Relaxed crystal structures

C5H5N3S3 (C2/c), relaxed in HSE06+D3:
{"group": "C2/c", "cell": {"a": 22.745, "b": 6.045, "c": 15.525, "beta": 132.84}, "sites": [["C", "8f", 0.0848, 0.0819, 0.0232], ["C", "8f", 0.0884, 0.6894, 0.6462], ["C", "8f", 0.1012, 0.4968, 0.2877], ["C", "8f", 0.1683, 0.3256, 0.3491], ["C", "8f", 0.1858, 0.0169, 0.2633], ["H", "8f", 0.0183, 0.419, 0.5987], ["H", "8f", 0.0589, 0.4559, 0.2967], ["H", "8f", 0.1237, 0.337, 0.8213], ["H", "8f", 0.1683, 0.2127, 0.4036], ["H", "8f", 0.2272, 0.4012, 0.401], ["N", "8f", 0.0595, 0.2585, 0.0411], ["N", "8f", 0.0632, 0.48, 0.1662], ["N", "8f", 0.1489, 0.2046, 0.2508], ["S", "8f", 0.0524, 0.0174, 0.8933], ["S", "8f", 0.1552, 0.1034, 0.6366], ["S", "8f", 0.2425, 0.3963, 0.11]]}

C12H8N4S2 (P21/c), relaxed in HSE06+D3:
{"group": "P2_1/c", "cell": {"a": 11.495, "b": 5.716, "c": 9.328, "beta": 109.91}, "sites": [["C", "4e", 0.0874, 0.1785, 0.0224], ["C", "4e", 0.0096, -0.2109, -0.0711], ["C", "4e", 0.1024, -0.0352, -0.049], ["C", "4e", 0.2039, -0.0705, -0.0948], ["N", "4e", 0.2961, 0.096, -0.06], ["N", "4e", 0.2182, -0.2809, -0.1587], ["C", "4e", 0.3756, 0.1035, -0.1265], ["C", "4e", 0.2913, -0.3057, -0.2329], ["S", "4e", 0.3793, -0.0805, -0.276], ["H", "4e", 0.1557, 0.3148, 0.0366], ["H", "4e", 0.0195, -0.3725, -0.1259], ["H", "4e", 0.4502, 0.2302, -0.0912], ["H", "4e", 0.3047, -0.4759, -0.2762]]}

C18H16N4S2 (P21/c), relaxed in HSE06+D3:
{"group": "P2_1/c", "cell": {"a": 19.486, "b": 3.87, "c": 11.388, "beta": 107.66}, "sites": [["C", "4e", 0.0311, 0.0559, -0.009], ["C", "4e", 0.0552, -0.0503, -0.1087], ["C", "4e", 0.1181, 0.0543, -0.1261], ["C", "4e", 0.1413, -0.0571, -0.2261], ["C", "4e", 0.2058, 0.028, -0.2412], ["C", "4e", 0.2263, -0.0892, -0.343], ["C", "4e", 0.2912, -0.0369, -0.3624], ["N", "4e", 0.347, 0.1205, -0.2728], ["N", "4e", 0.2994, -0.1629, -0.4711], ["C", "4e", 0.4065, 0.1956, -0.2899], ["C", "4e", 0.3542, -0.1097, -0.5055], ["S", "4e", 0.4312, 0.1344, -0.425], ["H", "4e", 0.4493, 0.3089, -0.215], ["H", "4e", 0.3576, -0.2197, -0.5914], ["H", "4e", 0.0646, 0.2372, 0.0566], ["H", "4e", 0.0212, -0.2293, -0.1746], ["H", "4e", 0.1529, 0.2303, -0.0601], ["H", "4e", 0.1053, -0.2251, -0.2937], ["H", "4e", 0.2427, 0.1892, -0.1729], ["H", "4e", 0.1873, -0.233, -0.4144]]}

C12H8N4S2 (P21/c), relaxed in HSE06+D3:
{"group": "P2_1/c", "cell": {"a": 15.107, "b": 3.825, "c": 11.145, "beta": 119.31}, "sites": [["C", "4e", 0.0787, 0.1292, 0.1238], ["C", "4e", 0.0175, -0.1407, -0.1018], ["C", "4e", 0.1008, -0.0122, 0.0227], ["C", "4e", 0.1985, -0.0163, 0.0413], ["N", "4e", 0.2786, 0.096, 0.1639], ["N", "4e", 0.2139, -0.1541, -0.0612], ["C", "4e", 0.3665, 0.1514, 0.1799], ["C", "4e", 0.2951, -0.1205, -0.0662], ["S", "4e", 0.4036, 0.118, 0.0529], ["H", "4e", 0.1401, 0.2305, 0.2184], ["H", "4e", 0.0333, -0.2507, -0.1785], ["H", "4e", 0.4282, 0.2251, 0.2806], ["H", "4e", 0.3033, -0.2459, -0.1477]]}

C30H10O2N10S12 (P-1), relaxed in HSE06+D3:
{"group": "P-1", "cell": {"a": 3.805, "b": 5.507, "c": 40.032, "alpha": 83.26, "beta": 87.78, "gamma": 98.17}, "sites": [["C", "2i", -0.021, -0.0472, 0.0164], ["S", "2i", 0.1585, 0.1093, 0.0488], ["S", "2i", -0.26, -0.3393, 0.0298], ["C", "2i", -0.0125, -0.1256, 0.0811], ["C", "2i", -0.2018, -0.3296, 0.0717], ["H", "2i", -0.3262, -0.489, 0.0887], ["C", "2i", 0.0531, -0.075, 0.1148], ["N", "2i", 0.2321, 0.1348, 0.1215], ["C", "2i", 0.2422, 0.1413, 0.155], ["C", "2i", 0.0708, -0.0637, 0.1751], ["S", "2i", -0.1084, -0.2776, 0.15], ["H", "2i", 0.378, 0.3029, 0.1645], ["C", "2i", 0.0211, -0.1103, 0.211], ["N", "2i", -0.1598, -0.3157, 0.2268], ["C", "2i", -0.1758, -0.3096, 0.2604], ["C", "2i", -0.0059, -0.0968, 0.271], ["S", "2i", 0.1829, 0.104, 0.2368], ["H", "2i", -0.3196, -0.4656, 0.2768], ["C", "2i", 0.0183, -0.0237, 0.3041], ["N", "2i", 0.1934, 0.1901, 0.3098], ["C", "2i", 0.1655, 0.2168, 0.3429], ["C", "2i", -0.0322, 0.0247, 0.3633], ["S", "2i", -0.1878, -0.2038, 0.3395], ["H", "2i", 0.2944, 0.3835, 0.3516], ["C", "2i", -0.1257, 0.0014, 0.399], ["N", "2i", -0.3202, -0.1977, 0.4129], ["C", "2i", -0.4315, -0.2302, 0.4467], ["N", "2i", -0.2739, -0.0799, 0.4692], ["C", "2i", -0.0851, 0.1273, 0.4597], ["S", "2i", 0.0385, 0.2578, 0.4184], ["O", "2i", -0.6702, -0.3949, 0.4572], ["H", "2i", 0.0246, 0.2429, 0.4781]]}

C42H22O2N6S8 (P-1), relaxed in HSE06+D3:
{"group": "P-1", "cell": {"a": 3.809, "b": 5.615, "c": 41.54, "alpha": 90.29, "beta": 82.76, "gamma": 96.05}, "sites": [["C", "2i", -0.0343, -0.0365, 0.0156], ["S", "2i", 0.1052, 0.136, 0.0477], ["S", "2i", -0.2669, -0.3132, 0.0274], ["C", "2i", -0.0613, -0.076, 0.0782], ["C", "2i", -0.2283, -0.2792, 0.0679], ["H", "2i", -0.3453, -0.4266, 0.0835], ["C", "2i", -0.0147, -0.0168, 0.1116], ["C", "2i", 0.125, 0.2113, 0.12], ["C", "2i", -0.1102, -0.1843, 0.1368], ["C", "2i", 0.162, 0.2697, 0.1518], ["C", "2i", -0.0721, -0.1255, 0.1684], ["C", "2i", 0.0617, 0.1045, 0.1771], ["H", "2i", 0.1986, 0.3479, 0.1014], ["H", "2i", -0.2133, -0.365, 0.1315], ["H", "2i", 0.2651, 0.4507, 0.1568], ["H", "2i", -0.1455, -0.2633, 0.1868], ["C", "2i", 0.0859, 0.1709, 0.2111], ["C", "2i", 0.2475, 0.3946, 0.2192], ["C", "2i", -0.0613, 0.0173, 0.2368], ["C", "2i", 0.2555, 0.4621, 0.251], ["C", "2i", -0.0537, 0.0828, 0.2687], ["C", "2i", 0.1035, 0.308, 0.2764], ["H", "2i", 0.3678, 0.5201, 0.2004], ["H", "2i", -0.1888, -0.1576, 0.2319], ["H", "2i", 0.375, 0.6369, 0.257], ["H", "2i", -0.1744, -0.0432, 0.2877], ["C", "2i", 0.1102, 0.3922, 0.3094], ["N", "2i", 0.2696, 0.6021, 0.3164], ["C", "2i", 0.2285, 0.6403, 0.3486], ["C", "2i", 0.0347, 0.46, 0.3674], ["S", "2i", -0.0986, 0.2298, 0.3429], ["H", "2i", 0.3449, 0.806, 0.358], ["C", "2i", -0.0676, 0.4513, 0.4021], ["N", "2i", -0.2531, 0.2632, 0.415], ["C", "2i", -0.3729, 0.2458, 0.448], ["N", "2i", -0.2379, 0.4079, 0.47], ["C", "2i", -0.058, 0.6056, 0.4615], ["S", "2i", 0.0776, 0.7102, 0.4221], ["O", "2i", -0.5978, 0.0854, 0.458], ["H", "2i", 0.0344, 0.7289, 0.4796]]}

C42H22O2N6S8 (P-1), relaxed in rev-vdW-DF2:
{"group": "P-1", "cell": {"a": 3.776, "b": 5.64, "c": 41.542, "alpha": 89.01, "beta": 85.66, "gamma": 95.35}, "sites": [["C", "2i", -0.0297, -0.038, 0.0157], ["S", "2i", 0.1215, 0.1308, 0.0482], ["S", "2i", -0.2593, -0.316, 0.0272], ["C", "2i", -0.0408, -0.0837, 0.0787], ["C", "2i", -0.2117, -0.2859, 0.0679], ["H", "2i", -0.3276, -0.4349, 0.0835], ["C", "2i", 0.0084, -0.0272, 0.1122], ["C", "2i", 0.1565, 0.1986, 0.1209], ["C", "2i", -0.0957, -0.1945, 0.1376], ["C", "2i", 0.1907, 0.2556, 0.153], ["C", "2i", -0.0602, -0.1371, 0.1695], ["C", "2i", 0.0792, 0.0913, 0.1785], ["H", "2i", 0.2379, 0.3354, 0.1021], ["H", "2i", -0.2052, -0.3743, 0.1321], ["H", "2i", 0.2992, 0.4358, 0.1582], ["H", "2i", -0.1406, -0.2752, 0.1881], ["C", "2i", 0.096, 0.1575, 0.2126], ["C", "2i", 0.2629, 0.3792, 0.2211], ["C", "2i", -0.0647, 0.0068, 0.2381], ["C", "2i", 0.2621, 0.4482, 0.2529], ["C", "2i", -0.0659, 0.0736, 0.2701], ["C", "2i", 0.0954, 0.2976, 0.2781], ["H", "2i", 0.3956, 0.5021, 0.2024], ["H", "2i", -0.1977, -0.1667, 0.2329], ["H", "2i", 0.3869, 0.6219, 0.2592], ["H", "2i", -0.1976, -0.0499, 0.289], ["C", "2i", 0.0926, 0.3837, 0.3109], ["N", "2i", 0.2512, 0.5942, 0.3182], ["C", "2i", 0.2019, 0.6337, 0.3502], ["C", "2i", 0.002, 0.4548, 0.3687], ["S", "2i", -0.1261, 0.2223, 0.3441], ["H", "2i", 0.3177, 0.7999, 0.3599], ["C", "2i", -0.1087, 0.4493, 0.4029], ["N", "2i", -0.2921, 0.26, 0.4159], ["C", "2i", -0.4155, 0.2471, 0.4485], ["N", "2i", -0.2704, 0.4061, 0.4707], ["C", "2i", -0.0974, 0.6066, 0.4622], ["S", "2i", 0.0226, 0.7148, 0.4225], ["O", "2i", -0.6518, 0.0919, 0.4582], ["H", "2i", -0.0009, 0.7304, 0.4805]]}

C6H2O2N4Se9S2 (C2), relaxed in HSE06+D3:
{"group": "C2", "cell": {"a": 12.494, "b": 4.066, "c": 19.558, "beta": 111.92}, "sites": [["Se", "2a", 0, 0.228, 0], ["Se", "4c", 0.1601, -0.1284, 0.0238], ["Se", "4c", 0.2558, -0.0898, 0.1523], ["Se", "4c", 0.4092, 0.2725, 0.1628], ["Se", "4c", 0.5669, -0.0754, 0.1791], ["C", "4c", 0.6315, -0.1177, 0.2849], ["N", "4c", 0.738, -0.1931, 0.3121], ["C", "4c", 0.7929, -0.267, 0.3869], ["N", "4c", 0.7481, -0.1463, 0.4373], ["C", "4c", 0.6424, -0.0726, 0.4192], ["S", "4c", 0.537, -0.0691, 0.3303], ["O", "4c", 0.8802, -0.4297, 0.4083], ["H", "4c", 0.6096, 0.0055, 0.4609]]}

C28H30O2N8Se8S4 (P-1), relaxed in HSE06+D3:
{"group": "P-1", "cell": {"a": 4.428, "b": 5.415, "c": 42.351, "alpha": 80.78, "beta": 103.19, "gamma": 101.99}, "sites": [["C", "2i", 0.4642, 0.0255, 0.0316], ["C", "2i", -0.3341, -0.178, -0.0043], ["C", "2i", -0.3688, -0.1515, 0.0266], ["H", "2i", 0.2039, 0.3195, 0.0067], ["H", "2i", -0.2602, -0.2701, 0.0474], ["N", "2i", 0.4271, 0.0363, 0.0632], ["H", "2i", -0.3796, 0.0068, 0.0806], ["C", "2i", 0.2826, 0.2301, 0.0697], ["H", "2i", 0.4289, 0.4198, 0.07], ["H", "2i", 0.0637, 0.2429, 0.0521], ["Se", "2i", 0.1835, 0.1258, 0.1133], ["C", "2i", 0.1261, 0.4544, 0.1212], ["H", "2i", 0.3518, 0.5831, 0.124], ["H", "2i", -0.043, 0.5307, 0.1012], ["Se", "2i", -0.025, 0.4148, 0.1617], ["C", "2i", 0.3134, 0.652, 0.1861], ["H", "2i", 0.4765, 0.7334, 0.1698], ["H", "2i", 0.2089, 0.8044, 0.1907], ["C", "2i", 0.4709, 0.5151, 0.2172], ["H", "2i", 0.5747, 0.3624, 0.2125], ["H", "2i", 0.3085, 0.4341, 0.2335], ["Se", "2i", 0.8109, 0.75, 0.2417], ["C", "2i", 0.661, 0.7094, 0.2821], ["H", "2i", 0.8266, 0.627, 0.302], ["H", "2i", 0.4257, 0.5959, 0.2791], ["Se", "2i", 0.6432, 0.0461, 0.2912], ["C", "2i", 0.4987, -0.058, 0.3307], ["N", "2i", 0.335, 0.7174, 0.3377], ["C", "2i", 0.2542, 0.7005, 0.3671], ["C", "2i", 0.3534, -0.0862, 0.3828], ["S", "2i", 0.568, 0.1455, 0.3598], ["H", "2i", 0.1221, 0.5244, 0.3767], ["C", "2i", 0.3143, -0.041, 0.4142], ["N", "2i", 0.4595, 0.17, 0.4251], ["C", "2i", 0.4554, 0.2224, 0.4561], ["N", "2i", 1.2312, 0.0858, 0.4734], ["C", "2i", 1.0682, 0.8728, 0.4662], ["S", "2i", 0.0698, 0.7167, 0.4335], ["O", "2i", -0.3526, 0.3943, 0.4679], ["H", "2i", 0.9034, 0.7688, 0.4811]]}

C24H20O2N8S16 (P-1), relaxed in HSE06+D3:
{"group": "P-1", "cell": {"a": 4.694, "b": 5.567, "c": 39.458, "alpha": 77.11, "beta": 106.84, "gamma": 106.35}, "sites": [["C", "2i", 0.0136, 0.0371, 0.0156], ["S", "2i", -0.1986, -0.1411, 0.0464], ["S", "2i", 0.2579, 0.3185, 0.0287], ["C", "2i", -0.071, 0.0826, 0.0755], ["C", "2i", 0.1341, 0.2926, 0.067], ["H", "2i", 0.2268, 0.4506, 0.0817], ["S", "2i", -0.236, -0.0076, 0.1121], ["C", "2i", -0.1196, 0.2855, 0.13], ["H", "2i", -0.2031, 0.4324, 0.1093], ["H", "2i", 0.1289, 0.3432, 0.1386], ["S", "2i", -0.2801, 0.2516, 0.1672], ["C", "2i", 0.045, 0.889, 0.206], ["H", "2i", -0.1697, 0.7509, 0.2075], ["H", "2i", 0.1057, 0.8714, 0.1822], ["C", "2i", 0.0157, 0.1555, 0.2044], ["H", "2i", 0.2318, 0.2933, 0.2036], ["H", "2i", -0.0513, 0.172, 0.2279], ["S", "2i", 0.3474, 0.7954, 0.2425], ["C", "2i", 0.1959, 0.7535, 0.2806], ["H", "2i", 0.3105, 0.6251, 0.3017], ["H", "2i", -0.0498, 0.6746, 0.2744], ["S", "2i", 0.2839, 1.0536, 0.2966], ["C", "2i", 0.0958, 0.9653, 0.3307], ["N", "2i", -0.0991, 0.7478, 0.3364], ["N", "2i", -0.2101, 0.7316, 0.3648], ["C", "2i", -0.1011, 0.9327, 0.3801], ["S", "2i", 0.1565, 0.1674, 0.3605], ["C", "2i", -0.1645, 0.9686, 0.4125], ["N", "2i", -0.0202, 0.179, 0.4239], ["C", "2i", -0.0408, 0.234, 0.4555], ["N", "2i", -0.2744, 0.0962, 0.4718], ["C", "2i", -0.4348, 0.8812, 0.464], ["S", "2i", -0.4198, 0.7228, 0.4315], ["O", "2i", 0.1462, 0.4084, 0.4688], ["H", "2i", -0.606, 0.7752, 0.4786]]}

C26H22O2N6S16 (P-1), relaxed in HSE06+D3:
{"group": "P-1", "cell": {"a": 4.675, "b": 5.731, "c": 39.337, "alpha": 76.98, "beta": 107.7, "gamma": 107.27}, "sites": [["C", "2i", 0.0144, 0.0362, 0.0157], ["S", "2i", -0.1877, -0.1451, 0.0473], ["S", "2i", 0.253, 0.3166, 0.0286], ["C", "2i", -0.0798, 0.0818, 0.075], ["C", "2i", 0.119, 0.2924, 0.066], ["H", "2i", 0.1992, 0.4521, 0.0798], ["S", "2i", -0.255, -0.0059, 0.1106], ["C", "2i", -0.1261, 0.2773, 0.1297], ["H", "2i", -0.2095, 0.4225, 0.1094], ["H", "2i", 0.1261, 0.3319, 0.1382], ["S", "2i", -0.2812, 0.2414, 0.1674], ["C", "2i", 0.0268, 0.8746, 0.2046], ["H", "2i", -0.1948, 0.7432, 0.2055], ["H", "2i", 0.0836, 0.8604, 0.1804], ["C", "2i", 0.0126, 0.1356, 0.2044], ["H", "2i", 0.2357, 0.2664, 0.2042], ["H", "2i", -0.0503, 0.149, 0.2283], ["S", "2i", 0.3271, 0.7713, 0.241], ["C", "2i", 0.1794, 0.7261, 0.2795], ["H", "2i", 0.2902, 0.5955, 0.3], ["H", "2i", -0.0704, 0.6516, 0.273], ["S", "2i", 0.2797, 0.0143, 0.297], ["C", "2i", 0.0921, 0.9219, 0.3314], ["N", "2i", -0.0845, 0.7015, 0.3384], ["C", "2i", -0.1943, 0.6894, 0.3671], ["H", "2i", -0.3384, 0.5172, 0.3768], ["C", "2i", -0.1053, 0.9007, 0.3822], ["S", "2i", 0.1332, 0.1284, 0.3593], ["C", "2i", -0.1636, 0.95, 0.4135], ["N", "2i", -0.0303, 0.1649, 0.4233], ["C", "2i", -0.0501, 0.2239, 0.4545], ["N", "2i", -0.2826, 0.0883, 0.4714], ["C", "2i", -0.437, 0.8721, 0.4651], ["S", "2i", -0.4096, 0.7094, 0.4345], ["O", "2i", 0.1343, 0.4014, 0.4671], ["H", "2i", -0.6085, 0.7687, 0.4798]]}

C28H26O4N8S14 (P-1), relaxed in HSE06+D3:
{"group": "P-1", "cell": {"a": 4.66, "b": 5.624, "c": 43.405, "alpha": 74.58, "beta": 109.24, "gamma": 107.08}, "sites": [["C", "2i", -0.0018, 0.0427, 0.0141], ["C", "2i", 0.1476, 0.2675, 0.0245], ["C", "2i", 0.0849, 0.2904, 0.0533], ["C", "2i", -0.1131, 0.0783, 0.0646], ["S", "2i", -0.2257, -0.1484, 0.0403], ["H", "2i", 0.2958, 0.417, 0.0115], ["H", "2i", 0.179, 0.457, 0.0644], ["O", "2i", -0.2306, 0.0213, 0.0907], ["C", "2i", -0.1581, 0.2244, 0.1073], ["H", "2i", -0.2438, 0.3851, 0.09], ["H", "2i", 0.0943, 0.2787, 0.1179], ["S", "2i", -0.3494, 0.1105, 0.1401], ["C", "2i", -0.2141, 0.3986, 0.1568], ["H", "2i", -0.3011, 0.5532, 0.1382], ["H", "2i", 0.0402, 0.4522, 0.1642], ["S", "2i", -0.3557, 0.3609, 0.1919], ["C", "2i", -0.0368, 0.9791, 0.2272], ["H", "2i", -0.2576, 0.8457, 0.2285], ["H", "2i", 0.014, 0.9654, 0.205], ["C", "2i", -0.0522, 0.2467, 0.226], ["H", "2i", 0.1704, 0.3792, 0.2252], ["H", "2i", -0.1083, 0.2595, 0.2479], ["S", "2i", 0.2732, 0.8702, 0.261], ["C", "2i", 0.132, 0.8194, 0.2963], ["H", "2i", 0.2497, 0.6847, 0.3157], ["H", "2i", -0.1191, 0.7446, 0.2905], ["S", "2i", 0.2339, 0.1126, 0.3115], ["C", "2i", 0.0535, 0.0155, 0.3431], ["N", "2i", -0.1419, 0.7967, 0.3485], ["N", "2i", -0.2457, 0.7726, 0.3748], ["C", "2i", -0.1312, 0.9691, 0.389], ["S", "2i", 0.1237, 0.2091, 0.3707], ["C", "2i", -0.186, 0.9952, 0.4189], ["N", "2i", -0.0403, 0.2032, 0.4293], ["C", "2i", -0.0516, 0.2466, 0.4588], ["N", "2i", -0.2859, 0.1045, 0.4736], ["C", "2i", -0.4473, 0.891, 0.4665], ["S", "2i", -0.4344, 0.7416, 0.4368], ["O", "2i", 0.1439, 0.4144, 0.4715], ["H", "2i", -0.6178, 0.7803, 0.4799]]}

C28H26O2N8S16 (P-1), relaxed in HSE06+D3:
{"group": "P-1", "cell": {"a": 4.622, "b": 5.63, "c": 42.998, "alpha": 75.85, "beta": 104.9, "gamma": 106.2}, "sites": [["C", "2i", -0.4975, 0.3321, -0.0334], ["C", "2i", 0.4444, 0.4909, 0.0145], ["C", "2i", 0.3492, 0.5831, 0.0604], ["C", "2i", 0.1827, 0.3388, 0.0619], ["S", "2i", 0.2058, 0.2154, 0.03], ["H", "2i", 0.3628, 0.1439, -0.028], ["H", "2i", 0.3643, 0.7005, 0.0775], ["S", "2i", -0.0371, 0.1479, 0.0899], ["C", "2i", -0.0069, 0.3672, 0.1155], ["H", "2i", -0.1071, 0.5226, 0.1007], ["H", "2i", 0.2333, 0.439, 0.1264], ["S", "2i", -0.2199, 0.2201, 0.1472], ["C", "2i", 0.0747, 0.8291, 0.1731], ["H", "2i", -0.1501, 0.6986, 0.1708], ["H", "2i", 0.1574, 0.8534, 0.1507], ["C", "2i", 0.0579, 0.0791, 0.1786], ["H", "2i", 0.2802, 0.2127, 0.1805], ["H", "2i", -0.021, 0.057, 0.2012], ["S", "2i", 0.3444, 0.6782, 0.2043], ["C", "2i", 0.2008, 0.6449, 0.2405], ["H", "2i", 0.2199, 0.4622, 0.2557], ["H", "2i", -0.04, 0.6551, 0.2338], ["S", "2i", 0.4326, 0.8938, 0.2623], ["C", "2i", 0.2523, 0.817, 0.2972], ["H", "2i", 0.345, 0.6769, 0.3166], ["H", "2i", 0.0035, 0.7566, 0.2896], ["S", "2i", 0.3419, 0.1072, 0.312], ["C", "2i", 0.1481, 0.0099, 0.344], ["N", "2i", -0.046, 0.7919, 0.3497], ["N", "2i", -0.1642, 0.7693, 0.376], ["C", "2i", -0.0612, 0.9661, 0.3897], ["S", "2i", 0.1998, 0.2047, 0.3711], ["C", "2i", -0.1346, -0.007, 0.4195], ["N", "2i", 0.0042, 0.199, 0.4298], ["C", "2i", -0.0269, 0.2435, 0.459], ["N", "2i", -0.2671, 0.1001, 0.4741], ["C", "2i", -0.4234, 0.8885, 0.4671], ["S", "2i", -0.3944, 0.742, 0.4371], ["O", "2i", 0.1563, 0.4132, 0.4711], ["H", "2i", -0.6001, 0.778, 0.4806]]}

C26H26O2N10S14 (P-1), relaxed in r2SCAN+D4:
{"group": "P-1", "cell": {"a": 4.678, "b": 5.588, "c": 39.797, "alpha": 78.53, "beta": 104.44, "gamma": 105.73}, "sites": [["C", "2i", 0.2397, 0.2785, 0.0367], ["C", "2i", 0.3668, 0.5343, 0.0365], ["N", "2i", 0.3061, 0.1956, 0.0096], ["C", "2i", 0.5188, 0.6043, 0.0081], ["H", "2i", 0.3497, 0.6492, 0.0543], ["H", "2i", 0.2592, 0.0143, 0.0061], ["S", "2i", 0.018, 0.0633, 0.0637], ["C", "2i", -0.0027, 0.2713, 0.0923], ["H", "2i", -0.123, 0.4117, 0.0767], ["H", "2i", 0.2264, 0.3626, 0.1047], ["S", "2i", -0.2132, 0.1033, 0.1252], ["C", "2i", 0.0975, 0.7268, 0.1513], ["H", "2i", -0.1205, 0.5907, 0.1495], ["H", "2i", 0.1732, 0.7478, 0.1269], ["C", "2i", 0.0756, -0.0224, 0.1581], ["H", "2i", 0.291, 0.1162, 0.1593], ["H", "2i", 0.0056, -0.0402, 0.1828], ["S", "2i", 0.3783, 0.5906, 0.184], ["C", "2i", 0.2387, 0.5572, 0.2233], ["H", "2i", 0.2617, 0.3767, 0.2388], ["H", "2i", 0.0001, 0.5646, 0.2165], ["S", "2i", 0.467, 0.811, 0.2479], ["C", "2i", 0.287, 0.7397, 0.2854], ["H", "2i", 0.3836, 0.6073, 0.3061], ["H", "2i", 0.0422, 0.6732, 0.2771], ["S", "2i", 0.3662, 0.0373, 0.3014], ["C", "2i", 0.1712, -0.0505, 0.3352], ["N", "2i", -0.0237, 0.7323, 0.3407], ["N", "2i", -0.1446, 0.7189, 0.3687], ["C", "2i", -0.0432, 0.9212, 0.3837], ["S", "2i", 0.2202, 0.1543, 0.3645], ["C", "2i", -0.1184, -0.0397, 0.4153], ["N", "2i", 0.0173, 0.1726, 0.4263], ["C", "2i", -0.0157, 0.2292, 0.4573], ["N", "2i", -0.2598, 0.0962, 0.4727], ["C", "2i", -0.4139, 0.88, 0.4652], ["S", "2i", -0.3763, 0.715, 0.4341], ["O", "2i", 0.1686, 0.4016, 0.4708], ["H", "2i", -0.5927, 0.7768, 0.479]]}

C26H26O2N10S14 (P-1), relaxed in HSE06+D3:
{"group": "P-1", "cell": {"a": 4.65, "b": 5.469, "c": 40.234, "alpha": 79.38, "beta": 103.49, "gamma": 104.17}, "sites": [["C", "2i", 0.2477, 0.2798, 0.0368], ["C", "2i", 0.3761, 0.5366, 0.0369], ["N", "2i", 0.3076, 0.1948, 0.0094], ["C", "2i", 0.5217, 0.6056, 0.0082], ["H", "2i", 0.3648, 0.6539, 0.0551], ["H", "2i", 0.2542, 0.0123, 0.0051], ["S", "2i", 0.0325, 0.0662, 0.064], ["C", "2i", 0.0053, 0.2815, 0.0916], ["H", "2i", -0.1152, 0.4244, 0.076], ["H", "2i", 0.2313, 0.373, 0.1038], ["S", "2i", -0.2065, 0.1193, 0.1239], ["C", "2i", 0.1201, 0.7451, 0.151], ["H", "2i", -0.0926, 0.605, 0.1486], ["H", "2i", 0.2063, 0.7662, 0.1275], ["C", "2i", 0.0793, -0.002, 0.157], ["H", "2i", 0.2895, 0.1407, 0.1588], ["H", "2i", -0.0014, -0.0199, 0.1808], ["S", "2i", 0.3977, 0.6127, 0.184], ["C", "2i", 0.2408, 0.576, 0.2218], ["H", "2i", 0.2701, 0.3946, 0.2371], ["H", "2i", 0.0002, 0.5771, 0.2143], ["S", "2i", 0.4427, 0.8355, 0.246], ["C", "2i", 0.2536, 0.7594, 0.2822], ["H", "2i", 0.3477, 0.6211, 0.3022], ["H", "2i", 0.0107, 0.6955, 0.2736], ["S", "2i", 0.3249, 0.0563, 0.299], ["C", "2i", 0.1324, -0.0366, 0.3327], ["N", "2i", -0.0586, 0.7459, 0.3377], ["N", "2i", -0.1756, 0.7287, 0.3658], ["C", "2i", -0.0743, 0.9292, 0.3815], ["S", "2i", 0.1827, 0.1643, 0.3626], ["C", "2i", -0.1447, -0.0352, 0.4135], ["N", "2i", -0.0021, 0.1728, 0.4253], ["C", "2i", -0.0291, 0.2293, 0.4565], ["N", "2i", -0.2616, 0.0919, 0.473], ["C", "2i", -0.4207, 0.8792, 0.4647], ["S", "2i", -0.4044, 0.7226, 0.4315], ["O", "2i", 0.1512, 0.4043, 0.4692], ["H", "2i", -0.5921, 0.7742, 0.4793]]}

C26H26O2N10S14 (P-1), relaxed in HSE06+D3:
{"group": "P-1", "cell": {"a": 5.009, "b": 5.066, "c": 39.164, "alpha": 94.57, "beta": 96.19, "gamma": 103.71}, "sites": [["C", "2i", -0.2653, -0.138, 0.0368], ["C", "2i", -0.1223, 0.1317, 0.0369], ["N", "2i", -0.2091, -0.2963, 0.0096], ["C", "2i", 0.0273, 0.1318, 0.0082], ["H", "2i", -0.1209, 0.2988, 0.0557], ["H", "2i", -0.2705, -0.5017, 0.0056], ["S", "2i", -0.4986, -0.2944, 0.0635], ["C", "2i", -0.5462, -0.001, 0.0887], ["H", "2i", -0.5584, 0.1576, 0.0718], ["H", "2i", -0.7487, -0.0654, 0.0973], ["S", "2i", -0.2842, 0.145, 0.1247], ["C", "2i", -0.3769, -0.1103, 0.1538], ["H", "2i", -0.3964, -0.3123, 0.1402], ["H", "2i", -0.1998, -0.07, 0.1739], ["C", "2i", -0.6359, -0.092, 0.1694], ["H", "2i", -0.5998, 0.1, 0.1859], ["H", "2i", -0.8072, -0.0973, 0.1495], ["S", "2i", -0.77, -0.373, 0.1934], ["C", "2i", -0.4714, -0.3783, 0.223], ["H", "2i", -0.5444, -0.5402, 0.2391], ["H", "2i", -0.3103, -0.4332, 0.2095], ["S", "2i", -0.299, -0.0713, 0.2504], ["C", "2i", -0.5662, -0.0269, 0.2757], ["H", "2i", -0.4756, 0.1527, 0.2941], ["H", "2i", -0.7432, 0.0059, 0.2594], ["S", "2i", -0.7153, -0.3085, 0.2985], ["C", "2i", -0.4542, -0.2749, 0.3325], ["N", "2i", -0.2318, -0.0716, 0.3391], ["N", "2i", -0.0697, -0.0961, 0.3676], ["C", "2i", -0.168, -0.3133, 0.3823], ["S", "2i", -0.4778, -0.5152, 0.3613], ["C", "2i", -0.038, -0.3882, 0.4139], ["N", "2i", -0.1709, -0.6028, 0.4257], ["C", "2i", -0.0669, -0.7016, 0.4551], ["N", "2i", 0.1882, -0.572, 0.4737], ["C", "2i", 0.3415, -0.354, 0.4656], ["S", "2i", 0.2815, -0.1746, 0.4308], ["O", "2i", -0.2018, -0.9092, 0.4643], ["H", "2i", 0.5388, -0.2616, 0.4812]]}
